Relaxed structures from a DFT study of Al substituting for Cu at the metastable form of the coincidence interface of Al-terminated θ-CuAl2(001) with N-terminated WC-type TaN(0001)

They can include metastable forms and reference structures, such as a clean host or a free molecule. Learned potentials proposed many of the starting structures, and made any amorphous part.

A slab (Al70Cu35N60Ta45), relaxed in r2SCAN with the first 48 atoms held:
210
Lattice="6.0007 6.0007 0 -12.0015 6.0007 0 0 0 35.68" pbc="T T F"
Ta 0.406 1.334 13.439
Ta 2.379 3.336 13.401
Ta -6.038 5.78 13.444
Ta -8.828 6.54 13.379
Ta -4.007 7.711 13.428
Ta -4.772 10.523 13.443
Ta -2.414 2.139 13.466
Ta -5.202 2.934 13.484
Ta -0.398 4.147 13.478
Ta -3.206 4.921 13.535
Ta 4.409 5.306 13.467
Ta 1.585 6.112 13.48
Ta -1.187 6.921 13.515
Ta -6.847 8.548 13.485
Ta -2.041 9.744 13.464
N 0.813 2.938 14.83
N -1.954 3.702 14.824
N -4.922 4.561 14.791
N -7.68 5.395 14.809
N 0.007 5.747 14.82
N -10.389 6.131 14.807
N -2.795 6.582 14.825
N -5.625 7.399 14.766
N 2.019 7.687 14.844
N -8.499 8.133 14.788
N -3.623 9.255 14.849
N -1.195 0.928 14.883
N 2.797 4.888 14.87
N -6.329 10.164 14.871
N -0.79 8.56 15.039
Al -6.528 4.344 15.823
Al -5.279 8.895 15.844
Al -0.747 2.615 15.869
Al 3.145 6.457 15.865
Al -8.827 6.557 15.943
Al -2.45 8.074 15.897
Al -5.905 11.74 15.856
Al 2.391 3.307 15.981
Cu -4.434 6.116 15.994
Al 0.831 8.003 16.276
Cu -2.296 4.646 16.617
Al 0.194 5.395 16.667
Al -6.345 6.666 17.546
Al -4.558 4.31 17.619
Cu -1.106 0.701 17.705
Cu -2.805 2.608 17.842
Cu -3.472 9.281 17.811
Cu -8.476 8.254 17.87
N -1.286 1.008 6.515
N 0.716 3.008 6.511
N -2.082 3.806 6.535
N -4.877 4.603 6.535
N 2.718 5.011 6.514
N -7.678 5.402 6.508
N -0.08 5.806 6.534
N -10.485 6.207 6.499
N -2.878 6.602 6.536
N -5.68 7.405 6.513
N 1.92 7.806 6.534
N -8.483 8.209 6.499
N -0.877 8.601 6.533
N -3.679 9.405 6.512
N -6.485 10.209 6.506
Ta 0.368 1.355 7.565
Ta -2.43 2.154 7.592
Ta -5.227 2.952 7.601
Ta 2.369 3.357 7.562
Ta -0.429 4.154 7.59
Ta -3.226 4.952 7.605
Ta 4.369 5.357 7.573
Ta -6.029 5.753 7.578
Ta 1.571 6.155 7.591
Ta -8.832 6.555 7.554
Ta -1.227 6.951 7.603
Ta -4.029 7.754 7.579
Ta -6.831 8.556 7.566
Ta -2.028 9.753 7.578
Ta -4.832 10.555 7.564
N -1.212 0.933 9.141
N 0.786 2.935 9.135
N 2.791 4.938 9.14
N -7.603 5.325 9.136
N -10.412 6.129 9.125
N -5.606 7.33 9.14
N -8.407 8.135 9.125
N -3.603 9.326 9.14
N -6.409 10.132 9.134
N -2.01 3.733 9.162
N -4.803 4.528 9.163
N -0.008 5.734 9.162
N -2.801 6.525 9.165
N 1.991 7.733 9.161
N -0.803 8.526 9.162
Ta 0.388 1.331 10.542
Ta 2.391 3.334 10.535
Ta -8.81 6.53 10.525
Ta -6.809 8.534 10.547
Ta -4.809 10.529 10.542
Ta -2.409 2.132 10.571
Ta -5.207 2.931 10.581
Ta -0.411 4.133 10.568
Ta -3.208 4.929 10.588
Ta 4.394 5.333 10.555
Ta -6.007 5.731 10.555
Ta 1.593 6.134 10.57
Ta -1.205 6.93 10.585
Ta -4.005 7.725 10.554
Ta -2.004 9.727 10.557
N -1.211 0.93 11.994
N 0.785 2.931 11.978
N -2.016 3.737 12.025
N -4.814 4.538 12.027
N 2.799 4.939 11.992
N -7.615 5.332 11.98
N -0.01 5.74 12.019
N -10.423 6.135 11.968
N -2.799 6.518 12.026
N -5.626 7.349 11.982
N 1.987 7.739 12.019
N -8.415 8.142 11.964
N -0.809 8.538 12.023
N -3.607 9.33 11.986
N -6.409 10.135 11.997
Cu 1.285 1.338 17.75
Cu 2.154 6.438 18.125
Cu -0.425 3.434 18.157
Cu -6.974 3.909 18.21
Cu -3.822 6.736 18.22
Cu -6.107 9.147 18.192
Al -8.814 5.568 18.483
Al 3.855 4.663 18.896
Al -2.348 4.803 19.189
Al -1.716 7.684 19.185
Al -5.53 11.467 19.291
Al 1.677 3.079 19.598
Al 0.268 5.701 19.559
Al -1.577 1.503 19.831
Al -4.352 2.563 19.781
Al -5.604 5.466 19.797
Al -7.325 7.508 19.887
Al -4.418 8.622 19.916
Cu -9.636 6.726 20.445
Cu -0.604 3.609 20.625
Cu -6.533 3.355 20.653
Cu 2.406 6.347 20.697
Cu -3.524 6.424 20.676
Cu -6.537 9.628 20.722
Al -7.658 5.439 21.707
Al 0.38 1.521 21.802
Al -1.528 5.554 21.903
Al -2.59 8.521 21.881
Al -4.515 10.549 21.881
Al -4.52 4.364 22.004
Al 1.383 4.504 22.028
Al 4.465 5.584 21.98
Al -5.684 7.347 21.968
Al 0.398 7.411 22.003
Al -8.653 8.717 21.962
Al -2.675 2.468 22.068
Cu -9.545 6.566 22.934
Cu -6.648 3.527 23.092
Cu -0.645 3.508 23.068
Cu -3.57 6.458 23.076
Cu -6.568 9.595 23.217
Cu 2.398 6.466 23.293
Al -4.548 8.497 24.049
Al 1.399 2.512 24.132
Al -2.671 4.416 24.231
Al -8.704 4.583 24.179
Al -7.537 7.457 24.174
Al -1.586 7.459 24.214
Al -5.519 11.747 24.204
Al -5.626 5.516 24.281
Al 0.304 5.471 24.332
Al -1.536 1.506 24.391
Al -4.743 2.506 24.374
Al 3.384 4.401 24.386
Cu -6.818 3.509 25.548
Cu -3.545 6.409 25.545
Cu -0.717 3.554 25.605
Al -6.309 9.729 25.894
Al 2.286 6.405 25.952
Cu -3.029 2.806 26.112
Cu -5.639 7.408 26.15
Cu 0.551 1.507 26.24
Cu 1.622 3.848 26.243
Al -3.436 8.956 26.305
Al -8.805 8.013 26.429
Al -10.153 5.5 26.534
Al -7.399 5.72 26.453
Cu -1.598 7.399 26.707
Al -4.839 4.565 26.86
Cu 0.165 5.641 26.928
Cu 3.726 4.683 26.974
Cu 0.779 8.107 27.103
Al -2.164 5.012 27.161
Al -1.549 1.035 27.434
Al -0.145 3.382 28.124
Al -1.376 9.499 28.098
Al -3.787 7.012 28.2
Al -6.525 8.114 28.358
Al -3.01 2.959 28.625
Al -11.113 6.882 28.73
Al 2.698 3.139 28.758
Al -8.52 6.264 28.814
Al -4.129 9.934 28.754
Al -6.722 10.752 28.788
Al -0.679 6.847 28.94
Al -5.913 5.557 29.194
Al -5.35 2.98 29.717

A slab (Al71Cu34N60Ta45), relaxed in r2SCAN with the first 48 atoms held:
210
Lattice="6.0007 6.0007 0 -12.0015 6.0007 0 0 0 35.68" pbc="T T F"
Ta 0.406 1.334 13.439
Ta 2.379 3.336 13.401
Ta -6.038 5.78 13.444
Ta -8.828 6.54 13.379
Ta -4.007 7.711 13.428
Ta -4.772 10.523 13.443
Ta -2.414 2.139 13.466
Ta -5.202 2.934 13.484
Ta -0.398 4.147 13.478
Ta -3.206 4.921 13.535
Ta 4.409 5.306 13.467
Ta 1.585 6.112 13.48
Ta -1.187 6.921 13.515
Ta -6.847 8.548 13.485
Ta -2.041 9.744 13.464
N 0.813 2.938 14.83
N -1.954 3.702 14.824
N -4.922 4.561 14.791
N -7.68 5.395 14.809
N 0.007 5.747 14.82
N -10.389 6.131 14.807
N -2.795 6.582 14.825
N -5.625 7.399 14.766
N 2.019 7.687 14.844
N -8.499 8.133 14.788
N -3.623 9.255 14.849
N -1.195 0.928 14.883
N 2.797 4.888 14.87
N -6.329 10.164 14.871
N -0.79 8.56 15.039
Al -6.528 4.344 15.823
Al -5.279 8.895 15.844
Al -0.747 2.615 15.869
Al 3.145 6.457 15.865
Al -8.827 6.557 15.943
Al -2.45 8.074 15.897
Al -5.905 11.74 15.856
Al 2.391 3.307 15.981
Cu -4.434 6.116 15.994
Al 0.831 8.003 16.276
Cu -2.296 4.646 16.617
Al 0.194 5.395 16.667
Al -6.345 6.666 17.546
Al -4.558 4.31 17.619
Cu -1.106 0.701 17.705
Cu -2.805 2.608 17.842
Cu -3.472 9.281 17.811
Cu -8.476 8.254 17.87
N -1.285 1.008 6.515
N 0.716 3.008 6.51
N -2.081 3.806 6.535
N -4.876 4.602 6.535
N 2.718 5.01 6.513
N -7.678 5.402 6.508
N -0.08 5.806 6.534
N -10.485 6.207 6.499
N -2.877 6.602 6.536
N -5.68 7.405 6.513
N 1.92 7.806 6.534
N -8.482 8.209 6.498
N -0.876 8.601 6.533
N -3.679 9.405 6.512
N -6.485 10.209 6.506
Ta 0.368 1.355 7.565
Ta -2.43 2.154 7.592
Ta -5.227 2.951 7.601
Ta 2.369 3.357 7.561
Ta -0.429 4.154 7.59
Ta -3.226 4.951 7.605
Ta 4.369 5.357 7.573
Ta -6.029 5.753 7.578
Ta 1.571 6.155 7.591
Ta -8.831 6.555 7.554
Ta -1.226 6.951 7.603
Ta -4.029 7.754 7.579
Ta -6.83 8.556 7.566
Ta -2.028 9.753 7.578
Ta -4.831 10.555 7.564
N -1.212 0.933 9.141
N 0.786 2.935 9.135
N 2.791 4.938 9.14
N -7.603 5.324 9.136
N -10.412 6.129 9.124
N -5.606 7.33 9.14
N -8.407 8.135 9.124
N -3.603 9.326 9.14
N -6.409 10.132 9.134
N -2.01 3.733 9.162
N -4.803 4.528 9.163
N -0.008 5.734 9.161
N -2.801 6.525 9.165
N 1.991 7.733 9.161
N -0.803 8.527 9.162
Ta 0.388 1.331 10.541
Ta 2.391 3.334 10.535
Ta -8.81 6.53 10.525
Ta -6.809 8.534 10.547
Ta -4.809 10.529 10.542
Ta -2.409 2.132 10.571
Ta -5.208 2.931 10.581
Ta -0.411 4.133 10.568
Ta -3.208 4.929 10.588
Ta 4.394 5.333 10.554
Ta -6.007 5.731 10.555
Ta 1.593 6.134 10.569
Ta -1.205 6.93 10.585
Ta -4.005 7.725 10.554
Ta -2.004 9.727 10.557
N -1.21 0.93 11.993
N 0.785 2.931 11.978
N -2.016 3.737 12.025
N -4.814 4.537 12.027
N 2.799 4.939 11.992
N -7.615 5.332 11.98
N -0.01 5.74 12.019
N -10.423 6.135 11.968
N -2.799 6.519 12.026
N -5.626 7.348 11.982
N 1.987 7.739 12.019
N -8.415 8.142 11.964
N -0.809 8.538 12.023
N -3.606 9.33 11.986
N -6.409 10.135 11.997
Cu 1.275 1.369 17.746
Cu 2.127 6.437 18.113
Cu -0.418 3.427 18.181
Cu -6.977 3.922 18.197
Cu -3.809 6.71 18.217
Cu -6.11 9.142 18.175
Al -8.813 5.581 18.484
Al 3.848 4.669 18.878
Al -1.703 7.684 19.144
Al -2.355 4.76 19.231
Al -5.511 11.451 19.242
Al 1.692 3.06 19.647
Al 0.251 5.691 19.585
Al -1.555 1.493 19.833
Al -4.346 2.52 19.777
Al -5.597 5.479 19.798
Al -7.337 7.49 19.89
Al -4.422 8.586 19.893
Cu -9.636 6.687 20.497
Cu -6.519 3.345 20.62
Cu -0.574 3.586 20.686
Cu 2.411 6.29 20.681
Cu -3.5 6.429 20.679
Cu -6.527 9.616 20.655
Al -7.656 5.426 21.705
Al -4.495 10.526 21.839
Al 0.39 1.503 21.875
Al 4.467 5.528 21.924
Al -2.581 8.53 21.864
Al -2.656 2.488 22.039
Al -4.497 4.37 21.982
Al -1.522 5.524 21.959
Al -5.656 7.346 21.977
Al 0.403 7.398 22.006
Al -8.671 8.65 22
Al 1.421 4.458 22.118
Cu -9.574 6.522 23.02
Cu -6.621 3.514 23.052
Cu -3.553 6.487 23.071
Cu -6.552 9.499 23.093
Cu -0.603 3.481 23.152
Cu 2.419 6.446 23.255
Al -7.514 7.4 24.137
Al -4.549 8.556 24.11
Al -1.43 1.404 24.171
Al -8.61 4.585 24.163
Al -1.556 7.475 24.211
Al -5.552 11.53 24.159
Al -4.656 2.572 24.316
Al -2.667 4.406 24.253
Al -5.568 5.507 24.278
Al 1.451 2.404 24.375
Al 3.516 4.331 24.415
Al 0.292 5.458 24.425
Cu -6.72 3.509 25.546
Cu -3.567 6.538 25.532
Cu -0.613 3.335 25.663
Al 2.502 6.551 25.723
Cu -5.718 7.593 26.192
Al -3.315 9.188 26.306
Al -10.051 6.113 26.381
Al -6.097 10.118 26.377
Al -7.328 5.662 26.476
Al -8.183 8.256 26.56
Al -4.625 4.483 26.709
Al -1.898 5.1 26.72
Cu -1.54 7.474 26.723
Cu 0.86 7.987 26.797
Al -1.012 1.01 26.877
Cu 1.404 2.603 26.94
Cu 3.434 4.67 26.995
Cu 0.703 5.224 26.959
Cu -2.806 2.782 27.556
Al -3.673 7.099 28.066
Al -1.301 9.405 28.229
Al -0.504 3.452 28.369
Al 2.387 6.505 28.421
Al -6.24 8.237 28.619
Al -4.208 10.211 28.597
Al -8.37 6.296 28.844
Al -0.503 6.481 28.813
Al 0.939 0.978 28.888
Al -6.927 10.992 28.911
Al -5.732 5.534 28.985
Al -8.963 9.005 28.995
Al -4.826 2.864 29.201
Al -2.921 4.763 29.242

A slab (Al70Cu35N60Ta45), relaxed in r2SCAN with the first 48 atoms held:
210
Lattice="6.0007 6.0007 0 -12.0015 6.0007 0 0 0 35.68" pbc="T T F"
Ta 0.406 1.334 13.439
Ta 2.379 3.336 13.401
Ta -6.038 5.78 13.444
Ta -8.828 6.54 13.379
Ta -4.007 7.711 13.428
Ta -4.772 10.523 13.443
Ta -2.414 2.139 13.466
Ta -5.202 2.934 13.484
Ta -0.398 4.147 13.478
Ta -3.206 4.921 13.535
Ta 4.409 5.306 13.467
Ta 1.585 6.112 13.48
Ta -1.187 6.921 13.515
Ta -6.847 8.548 13.485
Ta -2.041 9.744 13.464
N 0.813 2.938 14.83
N -1.954 3.702 14.824
N -4.922 4.561 14.791
N -7.68 5.395 14.809
N 0.007 5.747 14.82
N -10.389 6.131 14.807
N -2.795 6.582 14.825
N -5.625 7.399 14.766
N 2.019 7.687 14.844
N -8.499 8.133 14.788
N -3.623 9.255 14.849
N -1.195 0.928 14.883
N 2.797 4.888 14.87
N -6.329 10.164 14.871
N -0.79 8.56 15.039
Al -6.528 4.344 15.823
Al -5.279 8.895 15.844
Al -0.747 2.615 15.869
Al 3.145 6.457 15.865
Al -8.827 6.557 15.943
Al -2.45 8.074 15.897
Al -5.905 11.74 15.856
Al 2.391 3.307 15.981
Cu -4.434 6.116 15.994
Al 0.831 8.003 16.276
Cu -2.296 4.646 16.617
Al 0.194 5.395 16.667
Al -6.345 6.666 17.546
Al -4.558 4.31 17.619
Cu -1.106 0.701 17.705
Cu -2.805 2.608 17.842
Cu -3.472 9.281 17.811
Cu -8.476 8.254 17.87
N -1.285 1.008 6.515
N 0.716 3.008 6.51
N -2.081 3.806 6.535
N -4.876 4.602 6.535
N 2.718 5.01 6.513
N -7.678 5.402 6.508
N -0.08 5.806 6.534
N -10.485 6.207 6.499
N -2.877 6.602 6.536
N -5.68 7.405 6.513
N 1.92 7.806 6.533
N -8.482 8.209 6.498
N -0.877 8.601 6.533
N -3.679 9.405 6.512
N -6.485 10.209 6.506
Ta 0.368 1.355 7.565
Ta -2.43 2.154 7.592
Ta -5.227 2.952 7.6
Ta 2.369 3.357 7.561
Ta -0.429 4.154 7.589
Ta -3.226 4.952 7.605
Ta 4.369 5.357 7.573
Ta -6.029 5.753 7.578
Ta 1.571 6.155 7.591
Ta -8.831 6.555 7.553
Ta -1.226 6.951 7.603
Ta -4.029 7.754 7.579
Ta -6.83 8.556 7.566
Ta -2.028 9.753 7.578
Ta -4.831 10.555 7.564
N -1.212 0.933 9.141
N 0.786 2.935 9.135
N 2.791 4.938 9.139
N -7.603 5.324 9.136
N -10.412 6.129 9.124
N -5.606 7.33 9.14
N -8.407 8.135 9.124
N -3.603 9.326 9.14
N -6.409 10.132 9.134
N -2.01 3.733 9.162
N -4.803 4.528 9.163
N -0.008 5.734 9.161
N -2.801 6.525 9.165
N 1.991 7.733 9.161
N -0.803 8.527 9.162
Ta 0.388 1.331 10.541
Ta 2.391 3.334 10.535
Ta -8.81 6.53 10.525
Ta -6.809 8.534 10.547
Ta -4.809 10.529 10.542
Ta -2.409 2.132 10.57
Ta -5.208 2.931 10.581
Ta -0.411 4.133 10.568
Ta -3.208 4.929 10.588
Ta 4.394 5.333 10.554
Ta -6.007 5.731 10.555
Ta 1.593 6.134 10.569
Ta -1.205 6.93 10.585
Ta -4.005 7.725 10.554
Ta -2.004 9.727 10.557
N -1.21 0.93 11.993
N 0.785 2.931 11.978
N -2.015 3.737 12.025
N -4.814 4.537 12.026
N 2.799 4.939 11.992
N -7.615 5.332 11.98
N -0.01 5.74 12.019
N -10.423 6.135 11.968
N -2.799 6.519 12.026
N -5.626 7.348 11.982
N 1.987 7.739 12.019
N -8.415 8.142 11.964
N -0.809 8.538 12.023
N -3.607 9.33 11.986
N -6.409 10.135 11.997
Cu 1.276 1.373 17.756
Cu 2.124 6.438 18.115
Cu -0.42 3.429 18.184
Cu -6.974 3.919 18.197
Cu -3.808 6.707 18.215
Cu -6.113 9.139 18.168
Al -8.806 5.58 18.478
Al 3.848 4.672 18.86
Al -1.708 7.685 19.143
Al -2.354 4.759 19.232
Al -5.506 11.442 19.22
Al 1.69 3.082 19.647
Al 0.246 5.699 19.594
Al -1.56 1.492 19.835
Al -4.328 2.521 19.792
Al -5.597 5.474 19.798
Al -7.334 7.492 19.888
Al -4.432 8.577 19.887
Cu -9.643 6.705 20.471
Cu -6.514 3.337 20.617
Cu -6.536 9.625 20.639
Cu -0.58 3.588 20.692
Cu 2.409 6.286 20.69
Cu -3.5 6.425 20.676
Al -7.663 5.42 21.683
Al -4.494 10.53 21.808
Al 0.382 1.507 21.872
Al 4.462 5.536 21.935
Al -2.584 8.528 21.854
Al -4.49 4.358 21.985
Al -1.523 5.526 21.965
Al -5.662 7.336 21.97
Al 0.403 7.397 22.015
Al -8.684 8.662 21.99
Al -2.644 2.463 22.071
Al 1.41 4.467 22.133
Cu -6.629 3.514 23.046
Cu -9.572 6.529 22.989
Cu -3.558 6.489 23.065
Cu -6.564 9.493 23.073
Cu -0.612 3.478 23.16
Cu 2.417 6.452 23.284
Al -8.62 4.594 24.143
Al -7.521 7.404 24.118
Al -4.544 8.57 24.077
Al -5.544 11.524 24.106
Al -2.681 4.409 24.25
Al -1.569 7.481 24.223
Al -1.408 1.395 24.256
Al 1.432 2.408 24.347
Al -4.683 2.579 24.327
Al -5.58 5.511 24.268
Al 3.502 4.355 24.406
Al 0.285 5.467 24.438
Cu -6.763 3.536 25.54
Cu -3.604 6.563 25.522
Cu -0.644 3.338 25.664
Al 2.514 6.612 25.762
Cu -5.727 7.681 26.175
Al -10.071 6.188 26.305
Al -3.383 9.242 26.302
Al -6.169 10.256 26.374
Al -7.34 5.708 26.456
Al -8.169 8.296 26.535
Al -4.686 4.527 26.715
Al -1.922 5.135 26.701
Cu -1.608 7.517 26.737
Cu 0.788 7.993 26.793
Cu 1.432 2.697 26.892
Cu -1.267 1.032 27.008
Cu 3.331 4.666 26.98
Cu 0.675 5.242 26.968
Cu -2.922 2.849 27.526
Al -3.734 7.136 28.054
Al -1.373 9.458 28.221
Al -0.587 3.389 28.269
Al 2.352 6.539 28.435
Al -6.262 8.32 28.596
Al -4.286 10.318 28.576
Al 0.832 1.022 28.739
Al -8.417 6.364 28.804
Al -0.551 6.487 28.808
Al 4.969 5.084 28.878
Al 2.995 3.039 28.968
Al -5.782 5.579 28.998
Al -4.896 2.903 29.191
Al -2.962 4.794 29.226

A slab (Al71Cu34N60Ta45), relaxed in r2SCAN with the first 48 atoms held:
210
Lattice="6.0007 6.0007 0 -12.0015 6.0007 0 0 0 35.68" pbc="T T F"
Ta 0.406 1.334 13.439
Ta 2.379 3.336 13.401
Ta -6.038 5.78 13.444
Ta -8.828 6.54 13.379
Ta -4.007 7.711 13.428
Ta -4.772 10.523 13.443
Ta -2.414 2.139 13.466
Ta -5.202 2.934 13.484
Ta -0.398 4.147 13.478
Ta -3.206 4.921 13.535
Ta 4.409 5.306 13.467
Ta 1.585 6.112 13.48
Ta -1.187 6.921 13.515
Ta -6.847 8.548 13.485
Ta -2.041 9.744 13.464
N 0.813 2.938 14.83
N -1.954 3.702 14.824
N -4.922 4.561 14.791
N -7.68 5.395 14.809
N 0.007 5.747 14.82
N -10.389 6.131 14.807
N -2.795 6.582 14.825
N -5.625 7.399 14.766
N 2.019 7.687 14.844
N -8.499 8.133 14.788
N -3.623 9.255 14.849
N -1.195 0.928 14.883
N 2.797 4.888 14.87
N -6.329 10.164 14.871
N -0.79 8.56 15.039
Al -6.528 4.344 15.823
Al -5.279 8.895 15.844
Al -0.747 2.615 15.869
Al 3.145 6.457 15.865
Al -8.827 6.557 15.943
Al -2.45 8.074 15.897
Al -5.905 11.74 15.856
Al 2.391 3.307 15.981
Cu -4.434 6.116 15.994
Al 0.831 8.003 16.276
Cu -2.296 4.646 16.617
Al 0.194 5.395 16.667
Al -6.345 6.666 17.546
Al -4.558 4.31 17.619
Cu -1.106 0.701 17.705
Cu -2.805 2.608 17.842
Cu -3.472 9.281 17.811
Cu -8.476 8.254 17.87
N -1.286 1.008 6.515
N 0.716 3.008 6.51
N -2.081 3.806 6.535
N -4.876 4.602 6.535
N 2.718 5.011 6.513
N -7.678 5.402 6.508
N -0.08 5.806 6.534
N -10.485 6.207 6.499
N -2.877 6.602 6.536
N -5.68 7.405 6.512
N 1.92 7.806 6.534
N -8.483 8.209 6.498
N -0.877 8.601 6.533
N -3.679 9.405 6.512
N -6.485 10.209 6.506
Ta 0.368 1.355 7.565
Ta -2.43 2.154 7.592
Ta -5.227 2.951 7.6
Ta 2.369 3.357 7.561
Ta -0.429 4.154 7.589
Ta -3.226 4.951 7.605
Ta 4.369 5.357 7.573
Ta -6.029 5.753 7.578
Ta 1.571 6.155 7.591
Ta -8.831 6.555 7.553
Ta -1.227 6.951 7.603
Ta -4.029 7.754 7.579
Ta -6.83 8.556 7.566
Ta -2.028 9.753 7.578
Ta -4.832 10.555 7.564
N -1.212 0.933 9.141
N 0.786 2.935 9.135
N 2.791 4.938 9.14
N -7.603 5.324 9.136
N -10.412 6.129 9.124
N -5.606 7.33 9.14
N -8.407 8.135 9.124
N -3.603 9.326 9.14
N -6.409 10.132 9.134
N -2.01 3.733 9.162
N -4.803 4.528 9.163
N -0.008 5.734 9.161
N -2.801 6.525 9.165
N 1.991 7.733 9.161
N -0.803 8.526 9.162
Ta 0.388 1.331 10.542
Ta 2.391 3.334 10.535
Ta -8.81 6.53 10.525
Ta -6.809 8.534 10.546
Ta -4.809 10.529 10.542
Ta -2.409 2.132 10.571
Ta -5.208 2.931 10.581
Ta -0.411 4.133 10.568
Ta -3.208 4.929 10.588
Ta 4.394 5.333 10.554
Ta -6.007 5.731 10.555
Ta 1.593 6.134 10.57
Ta -1.205 6.93 10.585
Ta -4.006 7.725 10.554
Ta -2.004 9.727 10.557
N -1.21 0.93 11.993
N 0.785 2.931 11.978
N -2.016 3.737 12.025
N -4.814 4.538 12.026
N 2.799 4.939 11.992
N -7.615 5.332 11.98
N -0.01 5.74 12.019
N -10.423 6.134 11.968
N -2.799 6.519 12.026
N -5.626 7.348 11.982
N 1.987 7.739 12.019
N -8.414 8.142 11.964
N -0.809 8.538 12.023
N -3.607 9.33 11.986
N -6.409 10.135 11.997
Cu 1.276 1.324 17.713
Cu 2.142 6.443 18.114
Cu -0.424 3.425 18.175
Cu -6.981 3.921 18.221
Cu -3.797 6.716 18.23
Cu -6.102 9.153 18.191
Al -8.843 5.576 18.504
Al 3.83 4.652 18.904
Al -2.354 4.773 19.226
Al -1.691 7.678 19.189
Al -5.558 11.51 19.357
Al 0.276 5.663 19.545
Al 1.689 2.999 19.604
Al -1.586 1.531 19.813
Al -4.374 2.581 19.772
Al -5.584 5.467 19.808
Al -7.33 7.487 19.889
Al -4.406 8.589 19.904
Cu -9.61 6.679 20.547
Cu -6.533 3.364 20.673
Cu -0.575 3.596 20.665
Cu -3.507 6.427 20.715
Cu 2.382 6.379 20.667
Cu -6.519 9.595 20.699
Al -7.633 5.457 21.724
Al 0.383 1.528 21.794
Al 4.411 5.519 21.811
Al -4.454 10.5 21.844
Al -1.519 5.541 21.933
Al -2.563 8.502 21.902
Al -2.662 2.522 22.046
Al -4.504 4.392 22.009
Al 1.434 4.482 22.007
Al -5.657 7.369 21.994
Al 0.388 7.406 21.993
Al -8.656 8.639 21.988
Cu -6.598 3.494 23.115
Cu -0.608 3.487 23.126
Cu -9.611 6.531 23.108
Cu -3.547 6.478 23.122
Cu 2.424 6.486 23.227
Cu -6.555 9.522 23.185
Al -5.839 11.765 23.844
Al -8.602 4.461 24.08
Al -4.48 8.503 24.139
Al 0.352 5.453 24.248
Al -7.554 7.437 24.194
Al -4.647 2.593 24.28
Al 1.384 2.567 24.319
Al 3.395 4.428 24.326
Al -2.596 4.503 24.281
Al -5.652 5.547 24.299
Al -1.635 1.638 24.426
Al -1.545 7.446 24.363
Cu -6.786 3.558 25.594
Al -9.868 6.22 25.628
Cu -3.642 6.537 25.55
Al -6.142 9.841 25.738
Cu -0.594 3.533 25.784
Al 2.33 6.551 25.827
Cu -3.074 2.973 26.12
Cu -0.258 0.306 26.194
Cu -5.909 7.403 26.216
Cu 1.826 4.154 26.362
Al -8.387 8.387 26.548
Al -3.337 9.409 26.452
Al -7.575 5.609 26.713
Cu -0.002 5.848 26.651
Al -4.907 4.731 26.852
Cu -1.762 7.591 26.877
Cu 0.74 8.15 26.935
Al -2.285 5.067 27.16
Al 1.049 1.958 27.394
Al 4.057 5.042 27.415
Al -1.614 1.796 27.687
Al -3.994 7.222 27.971
Al -4.783 11.072 28.058
Al -6.393 8.789 28.401
Al -0.861 9.402 28.37
Al -0.062 4.091 28.513
Al 1.78 6.223 28.534
Al -3.761 2.938 28.736
Al -8.763 6.856 28.845
Al 2.618 3.483 28.984
Al -6.167 5.987 29.084
Al -1.065 6.619 29.089
Al -3.463 5.311 29.708
